Relaxed surfaces of ScZrN2 (R-3m)

Miller indices refer to the conventional cell with roughly a = 3.2 Å, c = 15.7 Å. A slab's termination, or an adsorbate's site, needn't be the most stable one. Unless it was free, the lattice is the bulk crystal's, which may come from another functional.

A (10-14) slab (14 N, 7 Sc and 7 Zr atoms), relaxed in r2SCAN:
28
Lattice="3.2103 0 0 0 6.4243 0 0 0 28.6259" pbc="T T F"
N 0 3.252 7.504
N 0 6.419 7.499
Sc 1.605 1.627 7.583
Zr 1.605 4.825 7.607
N 1.605 1.638 9.73
N 1.605 4.818 9.725
Zr 0 0.039 9.801
Sc 0 3.201 9.8
Zr 1.605 1.598 12.017
Sc 1.605 4.833 12.035
N 0 3.227 12.062
N 0 6.412 12.077
Sc 0 0 14.313
N 1.605 1.613 14.314
Zr 0 3.212 14.313
N 1.605 4.811 14.312
N 0 0.012 16.549
Sc 1.605 1.592 16.591
N 0 3.197 16.564
Zr 1.605 4.826 16.609
Sc 0 3.223 18.826
Zr 0 6.385 18.825
N 1.605 1.607 18.901
N 1.605 4.786 18.896
Zr 1.605 1.6 21.019
Sc 1.605 4.797 21.043
N 0 0.006 21.127
N 0 3.172 21.122

A (10-17) slab (28 N, 14 Sc and 14 Zr atoms), relaxed in r2SCAN:
56
Lattice="6.4206 0 0 -1.6052 8.3434 0 0 0 27.2386" pbc="T T F"
Sc 4.819 7.988 7.561
N -0.125 6.662 8.001
N 3.339 6.664 8.014
Zr 4.819 5.15 8.546
Zr 1.601 5.328 8.461
N 3.186 3.725 8.839
N 0.037 3.763 8.866
Sc 1.621 2.246 9.299
Sc 4.793 2.193 9.33
N -0.001 0.627 9.512
N 3.213 0.691 9.753
Zr 0.033 7.505 10.078
Zr 3.183 7.499 10.08
N 1.609 5.874 10.509
N 4.817 5.853 10.545
Sc 0.012 4.325 11.048
Sc 3.199 4.326 11.051
N 1.606 2.794 11.417
N 4.817 2.788 11.421
Zr 0.004 1.208 11.827
Zr 3.21 1.246 11.907
N 0.007 8.031 12.322
N 3.204 8.029 12.308
Sc 1.6 6.505 12.73
Sc 4.824 6.491 12.752
N 0 4.955 13.167
N 3.212 4.958 13.171
Zr 1.593 3.396 13.625
Zr 4.827 3.392 13.614
N 0 1.834 14.072
N 3.209 1.83 14.068
Sc 1.597 0.297 14.486
Sc 4.821 0.284 14.509
N 1.612 7.102 14.931
N 4.808 7.101 14.917
Zr 3.211 5.542 15.332
Zr -0.004 5.58 15.412
N 1.604 4 15.817
N 4.815 3.994 15.822
Sc -0.012 2.463 16.191
Sc 3.222 2.462 16.188
N 1.604 0.935 16.693
N 4.812 0.914 16.729
Zr 1.632 7.632 17.159
Zr 4.783 7.626 17.161
N 3.208 6.097 17.486
N 0.001 6.161 17.727
Sc 4.799 4.542 17.939
Sc 1.628 4.595 17.909
N -0.037 3.025 18.372
N 3.234 3.063 18.4
Zr 1.602 1.638 18.693
Zr 4.82 1.46 18.778
N 0.125 0.126 19.237
N 3.082 0.124 19.224
Sc -0.003 7.143 19.678

A (10-17) slab (14 N, 7 Sc and 7 Zr atoms), relaxed in r2SCAN with the first 10 atoms held:
28
Lattice="3.2103 0 0 -1.6052 8.3434 0 0 0 26.8028" pbc="T T F"
N 1.605 2.779 11.433
Zr 0 1.232 11.871
N 0 8.029 12.309
Sc 1.605 6.485 12.745
N 0 4.94 13.181
Zr 1.605 3.394 13.619
N 0 1.848 14.058
Sc 1.605 0.303 14.494
N 1.605 7.102 14.929
Zr 0 5.556 15.368
Sc 1.605 8.187 7.597
N 0 6.772 7.951
Zr 1.605 5.254 8.517
N 0 3.757 8.873
Sc 1.605 2.253 9.257
N 0 0.634 9.63
Zr 0 7.469 10.139
N 1.605 5.855 10.549
Sc 0 4.315 11.059
N 1.605 4.006 15.831
Sc 0 2.477 16.206
N 1.605 0.913 16.735
Zr 1.605 7.667 17.299
N 0 6.134 17.505
Sc 1.605 4.578 17.919
N 0 3.153 18.375
Zr 1.605 1.562 18.8
N 0 0.295 19.105
